Relaxed structures from a DFT study of Ni on W's site at the 1/2⟨111⟩ edge dislocation in W (Im-3m)

They can include metastable forms and reference structures, such as a clean host or a free molecule. Learned potentials proposed many of the starting structures, and made any amorphous part.

The defect in the dipole's cell (NiW608), relaxed in PBEsol with the first 428 atoms held:
609
Lattice="39.8148 0 0 0.4843 31.2347 -2.5757 0 0 7.7272" pbc="T T T"
W 19.298 15.622 -1.289
W 0.711 15.689 -1.291
W 3.355 15.82 -1.294
W 16.659 15.759 -1.286
W 6.01 15.929 -1.294
W 14.012 15.882 -1.284
W 8.679 15.984 -1.291
W 11.351 15.967 -1.287
W 3.272 20.339 -1.292
W 16.762 20.297 -1.286
W 5.967 20.417 -1.292
W 11.377 20.444 -1.288
W 14.076 20.389 -1.286
W 8.672 20.455 -1.29
W 3.152 24.807 -1.289
W 16.925 24.777 -1.291
W 5.909 24.88 -1.291
W 8.663 24.918 -1.29
W 11.415 24.911 -1.289
W 14.168 24.861 -1.289
W 19.92 29.047 -1.291
W 40.011 29.091 -1.287
W 3.028 29.21 -1.289
W 17.08 29.177 -1.29
W 5.849 29.31 -1.29
W 14.257 29.289 -1.29
W 8.653 29.368 -1.291
W 11.45 29.361 -1.29
W 5.374 9.097 -0.057
W 7.901 9.272 -0.063
W 0.574 0.068 -0.001
W 17.627 0.074 -0.002
W 3.426 0.197 -0.001
W 14.772 0.211 -0.003
W 6.273 0.311 -0.003
W 11.928 0.324 0
W 9.102 0.365 -0.002
W 26.237 4.12 -0.001
W 29.012 4.095 0
W 31.789 4.123 0.001
W 23.455 4.192 0
W 34.573 4.195 0
W 20.657 4.295 0.002
W 37.372 4.295 -0.003
W 0.37 4.408 -0.006
W 17.84 4.415 0.005
W 3.21 4.536 -0.01
W 14.991 4.553 0.006
W 6.105 4.687 -0.01
W 12.079 4.715 -0.001
W 9.093 4.819 0
W 23.569 8.638 -0.002
W 26.292 8.576 -0.002
W 29.019 8.553 -0.001
W 31.748 8.574 0.001
W 34.474 8.634 0.002
W 20.855 8.729 0.001
W 37.193 8.722 -0.002
W 18.154 8.838 0.008
W 39.901 8.827 -0.008
W 2.76 8.949 -0.023
W 15.489 8.968 0.026
W 10.375 9.293 0.041
W 37.052 13.234 0.002
W 21.007 13.252 -0.003
W 18.364 13.384 -0.001
W 39.701 13.363 0
W 2.523 13.502 -0.004
W 15.731 13.528 0.002
W 5.157 13.643 -0.005
W 7.801 13.742 -0.004
W 13.098 13.666 0.002
W 10.452 13.753 0
W 18.472 17.949 0.001
W 2.43 18.047 -0.005
W 5.097 18.148 -0.005
W 15.82 18.071 0.002
W 7.779 18.21 -0.003
W 10.468 18.217 0
W 13.151 18.166 0.002
W 18.644 22.481 -0.005
W 2.308 22.552 -0.002
W 5.031 22.632 -0.004
W 15.933 22.578 -0.001
W 7.758 22.681 -0.003
W 10.486 22.687 -0.001
W 13.212 22.651 0
W 18.875 26.91 -0.005
W 2.158 26.983 0
W 16.072 27.02 -0.002
W 4.952 27.076 -0.002
W 7.733 27.134 -0.003
W 10.508 27.145 -0.002
W 13.285 27.104 -0.001
W 21.919 31.124 0
W 36.119 31.087 -0.002
W 38.972 31.217 -0.001
W 12.895 9.13 0.063
W 7.845 6.914 1.249
W 25.276 1.925 1.288
W 28.078 1.872 1.288
W 30.875 1.887 1.288
W 22.458 2.027 1.288
W 33.685 1.962 1.288
W 36.509 2.071 1.286
W 19.623 2.152 1.289
W 39.346 2.193 1.285
W 2.385 2.325 1.284
W 16.77 2.29 1.288
W 13.895 2.44 1.286
W 5.261 2.468 1.286
W 8.141 2.579 1.282
W 11.014 2.568 1.288
W 28.098 6.325 1.287
W 30.85 6.332 1.288
W 22.591 6.436 1.289
W 25.346 6.362 1.287
W 33.605 6.383 1.288
W 19.829 6.534 1.292
W 36.365 6.465 1.286
W 17.058 6.646 1.3
W 39.13 6.564 1.281
W 2.091 6.674 1.271
W 4.908 6.789 1.259
W 14.248 6.765 1.31
W 11.331 6.902 1.325
W 25.418 10.831 1.284
W 28.12 10.79 1.286
W 30.826 10.796 1.288
W 33.528 10.847 1.29
W 22.728 10.913 1.284
W 36.219 10.936 1.29
W 20.054 11.022 1.287
W 38.894 11.047 1.287
W 17.401 11.149 1.293
W 1.731 11.175 1.279
W 4.355 11.326 1.27
W 14.775 11.3 1.302
W 6.958 11.479 1.267
W 9.565 11.543 1.288
W 12.173 11.461 1.306
W 20.178 15.576 1.285
W 1.592 15.734 1.284
W 17.539 15.714 1.289
W 14.896 15.844 1.292
W 4.239 15.86 1.281
W 12.24 15.945 1.29
W 6.899 15.955 1.283
W 9.57 15.986 1.287
W 1.483 20.271 1.284
W 17.653 20.261 1.288
W 4.169 20.369 1.283
W 6.868 20.435 1.285
W 12.278 20.431 1.289
W 14.973 20.361 1.29
W 9.574 20.457 1.287
W 1.309 24.746 1.289
W 17.845 24.745 1.283
W 4.072 24.835 1.286
W 15.086 24.836 1.286
W 6.828 24.898 1.285
W 9.58 24.921 1.286
W 12.332 24.899 1.287
W 20.871 29.001 1.285
W 1.141 29.131 1.288
W 18.025 29.135 1.285
W 3.97 29.246 1.286
W 6.786 29.336 1.285
W 12.383 29.343 1.285
W 15.196 29.255 1.286
W 9.586 29.374 1.285
W 3.644 8.994 2.544
W 6.228 9.16 2.504
W 8.746 9.3 2.54
W 18.579 0.028 2.575
W 1.525 0.112 2.575
W 4.377 0.238 2.574
W 15.724 0.166 2.573
W 7.218 0.338 2.571
W 12.874 0.291 2.574
W 10.042 0.362 2.574
W 27.163 4.106 2.575
W 29.937 4.099 2.576
W 32.716 4.143 2.576
W 24.384 4.164 2.575
W 35.505 4.226 2.575
W 21.591 4.258 2.577
W 38.308 4.331 2.572
W 1.313 4.449 2.568
W 18.781 4.373 2.579
W 15.946 4.505 2.583
W 4.167 4.583 2.566
W 7.089 4.737 2.574
W 13.058 4.661 2.581
W 10.076 4.81 2.566
W 24.476 8.614 2.573
W 27.2 8.563 2.574
W 29.928 8.555 2.576
W 32.656 8.59 2.577
W 21.758 8.696 2.575
W 35.381 8.661 2.577
W 19.052 8.8 2.581
W 38.098 8.755 2.572
W 0.982 8.865 2.564
W 16.375 8.921 2.593
W 13.754 9.07 2.625
W 11.222 9.255 2.642
W 21.891 13.211 2.572
W 19.244 13.339 2.574
W 37.936 13.276 2.577
W 0.766 13.408 2.574
W 16.608 13.479 2.577
W 3.401 13.55 2.571
W 13.976 13.623 2.578
W 6.037 13.683 2.571
W 11.336 13.732 2.577
W 8.685 13.758 2.573
W 19.353 17.905 2.576
W 0.66 17.966 2.572
W 16.705 18.033 2.577
W 3.317 18.084 2.57
W 14.043 18.138 2.578
W 5.99 18.174 2.571
W 8.675 18.219 2.573
W 11.364 18.205 2.576
W 16.838 22.548 2.574
W 3.215 22.581 2.572
W 14.12 22.63 2.576
W 5.939 22.653 2.572
W 8.667 22.688 2.573
W 11.395 22.68 2.575
W 19.814 26.871 2.57
W 40.102 26.911 2.577
W 3.09 27.016 2.574
W 17.005 26.986 2.572
W 5.88 27.1 2.573
W 8.658 27.144 2.573
W 11.433 27.137 2.574
W 14.212 27.08 2.574
W 22.871 31.078 2.576
W 37.07 31.13 2.574
W 20.015 31.216 2.575
W 3.022 6.712 3.841
W 5.87 6.835 3.829
W 5.223 11.382 3.842
W 7.826 11.514 3.846
W 26.212 1.9 3.864
W 29.01 1.869 3.864
W 31.81 1.906 3.864
W 23.399 1.989 3.863
W 34.625 1.996 3.863
W 20.57 2.109 3.864
W 37.454 2.111 3.861
W 0.48 2.236 3.86
W 17.724 2.243 3.864
W 3.342 2.372 3.86
W 14.856 2.39 3.862
W 6.223 2.512 3.862
W 11.973 2.532 3.86
W 9.099 2.584 3.859
W 26.263 6.345 3.862
W 29.015 6.322 3.863
W 31.768 6.345 3.864
W 23.51 6.408 3.863
W 34.524 6.407 3.863
W 20.75 6.499 3.866
W 37.286 6.497 3.86
W 0.238 6.599 3.854
W 17.984 6.607 3.872
W 15.193 6.724 3.884
W 8.96 6.919 3.85
W 12.319 6.864 3.899
W 26.318 10.813 3.861
W 29.022 10.786 3.862
W 31.728 10.808 3.864
W 23.624 10.882 3.859
W 34.427 10.874 3.866
W 20.943 10.983 3.861
W 37.113 10.971 3.865
W 18.283 11.105 3.866
W 39.78 11.088 3.86
W 2.609 11.222 3.852
W 15.648 11.246 3.874
W 13.041 11.413 3.883
W 10.437 11.53 3.874
W 39.646 15.643 3.862
W 18.419 15.668 3.863
W 2.473 15.778 3.858
W 15.778 15.802 3.867
W 5.124 15.897 3.857
W 13.127 15.916 3.867
W 7.788 15.974 3.86
W 10.46 15.981 3.864
W 18.542 20.222 3.863
W 2.377 20.306 3.859
W 15.868 20.331 3.865
W 5.068 20.395 3.859
W 7.77 20.447 3.861
W 13.178 20.412 3.865
W 10.476 20.453 3.863
W 18.767 24.71 3.857
W 2.231 24.778 3.863
W 16.005 24.808 3.861
W 4.99 24.859 3.861
W 7.746 24.911 3.861
W 10.498 24.919 3.862
W 13.25 24.882 3.862
W 39.063 29.049 3.864
W 18.971 29.092 3.86
W 2.086 29.171 3.863
W 16.137 29.217 3.861
W 4.91 29.28 3.861
W 13.319 29.319 3.861
W 7.72 29.356 3.861
W 10.518 29.371 3.861
W 16.676 0.12 5.149
W 5.325 0.277 5.149
W 13.822 0.253 5.149
W 8.161 0.356 5.148
W 36.438 4.259 5.149
W 39.246 4.369 5.146
W 2.259 4.491 5.142
W 5.133 4.634 5.141
W 11.078 4.768 5.137
W 25.384 8.593 5.149
W 39.001 8.79 5.146
W 1.873 8.905 5.135
W 4.513 9.043 5.108
W 7.064 9.223 5.073
W 22.777 13.173 5.147
W 20.125 13.295 5.148
W 1.645 13.455 5.149
W 4.278 13.598 5.146
W 6.918 13.717 5.147
W 1.544 18.008 5.147
W 4.206 18.118 5.146
W 6.884 18.195 5.147
W 17.742 22.515 5.148
W 4.122 22.608 5.147
W 6.848 22.669 5.148
W 17.939 26.949 5.147
W 6.806 27.119 5.148
W 9.583 27.148 5.149
W 15.141 27.052 5.149
W 39.438 0.025 5.15
W 2.475 0.155 5.151
W 10.984 0.347 5.151
W 25.311 4.14 5.151
W 28.088 4.098 5.151
W 30.863 4.108 5.152
W 22.524 4.224 5.152
W 33.644 4.167 5.151
W 19.72 4.334 5.154
W 16.896 4.459 5.158
W 14.028 4.606 5.156
W 8.095 4.783 5.159
W 28.11 8.556 5.15
W 30.838 8.562 5.152
W 33.565 8.611 5.153
W 22.663 8.666 5.15
W 36.287 8.69 5.151
W 19.952 8.763 5.154
W 17.263 8.878 5.163
W 14.616 9.017 5.187
W 12.057 9.2 5.225
W 9.556 9.3 5.156
W 38.819 13.319 5.152
W 17.486 13.431 5.151
W 14.854 13.577 5.154
W 12.218 13.703 5.154
W 9.568 13.762 5.15
W 17.589 17.992 5.153
W 14.932 18.106 5.154
W 9.572 18.221 5.15
W 12.259 18.189 5.153
W 1.403 22.52 5.151
W 15.027 22.606 5.151
W 9.577 22.69 5.15
W 12.304 22.668 5.151
W 1.223 26.947 5.152
W 4.022 27.047 5.15
W 12.358 27.123 5.15
W 23.822 31.034 5.152
W 20.968 31.17 5.151
W 38.021 31.173 5.15
W 27.145 1.883 6.44
W 29.943 1.875 6.44
W 32.746 1.932 6.439
W 24.338 1.955 6.439
W 35.567 2.032 6.438
W 21.515 2.067 6.44
W 18.675 2.197 6.44
W 38.399 2.151 6.436
W 1.431 2.28 6.436
W 15.814 2.339 6.439
W 4.301 2.42 6.437
W 12.933 2.49 6.436
W 7.182 2.55 6.436
W 10.057 2.582 6.439
W 27.181 6.332 6.438
W 29.933 6.325 6.439
W 24.428 6.383 6.439
W 32.686 6.362 6.44
W 35.444 6.435 6.438
W 21.671 6.467 6.441
W 38.208 6.53 6.435
W 1.163 6.636 6.426
W 18.907 6.569 6.446
W 3.961 6.749 6.413
W 6.849 6.882 6.393
W 27.219 10.799 6.437
W 29.924 10.788 6.439
W 32.629 10.825 6.441
W 21.835 10.947 6.436
W 24.52 10.855 6.435
W 35.324 10.903 6.442
W 38.005 11.008 6.439
W 0.849 11.131 6.433
W 19.167 11.063 6.44
W 16.523 11.196 6.447
W 3.483 11.273 6.424
W 6.089 11.435 6.417
W 8.694 11.537 6.429
W 16.128 6.685 6.456
W 13.293 6.811 6.466
W 10.273 6.922 6.451
W 13.906 11.357 6.457
W 11.304 11.501 6.455
W 29.916 19.697 -1.286
W 27.316 19.767 -1.312
W 32.517 19.802 -1.266
W 24.716 19.909 -1.309
W 35.117 19.965 -1.272
W 22.09 20.057 -1.298
W 37.748 20.112 -1.283
W 0.591 20.235 -1.29
W 19.436 20.183 -1.29
W 28.251 24.301 -1.324
W 31.697 24.323 -1.251
W 25.29 24.444 -1.32
W 34.613 24.487 -1.261
W 22.466 24.559 -1.308
W 37.424 24.606 -1.275
W 0.386 24.713 -1.285
W 19.689 24.672 -1.297
W 28.534 28.649 -1.291
W 31.393 28.667 -1.282
W 25.657 28.761 -1.287
W 34.273 28.805 -1.288
W 22.776 28.909 -1.29
W 37.155 28.959 -1.287
W 26.594 22.073 -0.077
W 29.023 13.026 -0.002
W 31.712 13.047 0.001
W 23.666 13.142 -0.005
W 26.338 13.059 -0.004
W 34.39 13.124 0.004
W 29.032 17.49 -0.001
W 31.685 17.517 0.002
W 26.391 17.56 -0.004
W 34.321 17.643 0.005
W 23.755 17.683 -0.006
W 21.119 17.819 -0.002
W 36.953 17.786 0.003
W 39.593 17.923 -0.002
W 29.094 21.938 -0.028
W 24.012 22.24 -0.033
W 34.085 22.191 0.048
W 36.721 22.336 0.018
W 21.348 22.368 -0.013
W 39.407 22.453 0.004
W 30.457 26.401 0.006
W 27.497 26.475 0.005
W 33.43 26.586 0.006
W 24.552 26.65 -0.011
W 36.322 26.746 0.008
W 21.695 26.786 -0.009
W 39.16 26.873 0.003
W 27.612 30.895 -0.002
W 30.433 30.876 0.001
W 24.771 30.994 -0.001
W 33.262 30.955 0.003
W 31.547 21.997 0.127
W 26.25 24.405 1.243
W 25.472 15.338 1.281
W 28.136 15.267 1.284
W 30.808 15.27 1.289
W 33.474 15.343 1.292
W 22.822 15.45 1.283
W 36.124 15.464 1.29
W 38.766 15.598 1.288
W 28.197 19.741 1.287
W 30.785 19.729 1.296
W 25.59 19.863 1.268
W 33.378 19.858 1.316
W 22.971 20.012 1.274
W 35.988 20.02 1.3
W 20.324 20.142 1.283
W 38.631 20.155 1.291
W 29.381 24.212 1.318
W 32.702 24.381 1.335
W 23.4 24.521 1.265
W 35.559 24.528 1.31
W 20.614 24.635 1.277
W 38.353 24.643 1.297
W 29.487 28.641 1.287
W 26.615 28.718 1.287
W 32.351 28.705 1.292
W 23.732 28.861 1.286
W 35.238 28.86 1.288
W 38.109 29.004 1.289
W 27.51 22.06 2.474
W 24.913 22.197 2.529
W 27.232 13.042 2.572
W 29.919 13.025 2.575
W 24.554 13.11 2.571
W 32.605 13.069 2.578
W 35.279 13.157 2.579
W 27.268 17.523 2.571
W 29.917 17.486 2.575
W 24.631 17.639 2.569
W 32.564 17.556 2.579
W 35.198 17.69 2.58
W 21.997 17.775 2.572
W 37.831 17.834 2.576
Ni 29.921 21.799 2.598
W 34.935 22.247 2.61
W 22.251 22.327 2.556
W 19.553 22.442 2.568
W 37.605 22.378 2.587
W 0.496 22.487 2.578
W 28.483 26.426 2.581
W 31.451 26.452 2.576
W 25.519 26.6 2.565
W 34.402 26.645 2.584
W 22.643 26.743 2.565
W 37.272 26.791 2.582
W 28.553 30.879 2.574
W 31.372 30.894 2.579
W 25.721 30.955 2.575
W 34.21 30.994 2.577
W 32.324 22.104 2.671
W 26.453 19.812 3.831
W 23.846 19.965 3.845
W 27.207 24.351 3.812
W 24.336 24.484 3.836
W 21.537 24.597 3.848
W 26.359 15.308 3.858
W 29.028 15.26 3.861
W 31.699 15.286 3.866
W 23.704 15.41 3.858
W 34.359 15.381 3.869
W 21.061 15.535 3.86
W 37.005 15.507 3.866
W 29.046 19.712 3.856
W 31.634 19.772 3.863
W 34.242 19.915 3.88
W 21.207 20.1 3.855
W 36.865 20.068 3.872
W 39.516 20.196 3.863
W 30.615 24.214 3.85
W 33.665 24.446 3.899
W 36.493 24.568 3.88
W 39.276 24.679 3.869
W 30.44 28.646 3.869
W 27.577 28.675 3.861
W 24.693 28.812 3.863
W 33.314 28.756 3.866
W 36.198 28.911 3.864
W 21.82 28.956 3.861
W 28.277 21.965 5.028
W 28.127 13.029 5.149
W 25.445 13.083 5.146
W 28.148 17.495 5.149
W 25.51 17.598 5.144
W 22.876 17.729 5.145
W 25.751 22.139 5.088
W 23.131 22.284 5.125
W 20.452 22.405 5.141
W 29.475 26.392 5.149
W 26.495 26.544 5.148
W 23.594 26.698 5.14
W 20.753 26.829 5.144
W 26.667 30.922 5.15
W 30.815 13.034 5.152
W 33.498 13.093 5.154
W 36.166 13.195 5.155
W 30.801 17.501 5.152
W 33.44 17.601 5.152
W 36.075 17.738 5.155
W 20.238 17.864 5.15
W 38.711 17.879 5.15
W 30.724 21.942 5.213
W 33.227 22.13 5.213
W 35.833 22.293 5.174
W 38.509 22.417 5.158
W 32.435 26.511 5.151
W 35.367 26.699 5.16
W 38.218 26.833 5.156
W 29.492 30.87 5.151
W 32.315 30.92 5.155
W 35.161 31.038 5.152
W 27.246 15.284 6.435
W 29.918 15.258 6.439
W 32.587 15.312 6.442
W 24.587 15.372 6.433
W 35.242 15.421 6.443
W 21.941 15.491 6.435
W 37.886 15.552 6.44
